Relaxed surfaces of Ti3Re2In2 (I4/mmm)

Miller indices refer to the conventional cell with roughly a = 3.1 Å, c = 25.5 Å. A slab's termination, or an adsorbate's site, needn't be the most stable one. Unless it was free, the lattice is the bulk crystal's, which may come from another functional.

A (001) slab (2 In, 2 Re and 3 Ti atoms), relaxed in r2SCAN with the first 3 atoms held:
7
Lattice="3.161 0 0 0 3.161 0 0 0 24.4893" pbc="T T F"
Re 0 0 10.673
Ti 1.58 1.58 12.245
Re 0 0 13.817
In 0 0 7.417
Ti 1.58 1.58 9.273
Ti 1.58 1.58 15.216
In 0 0 17.072
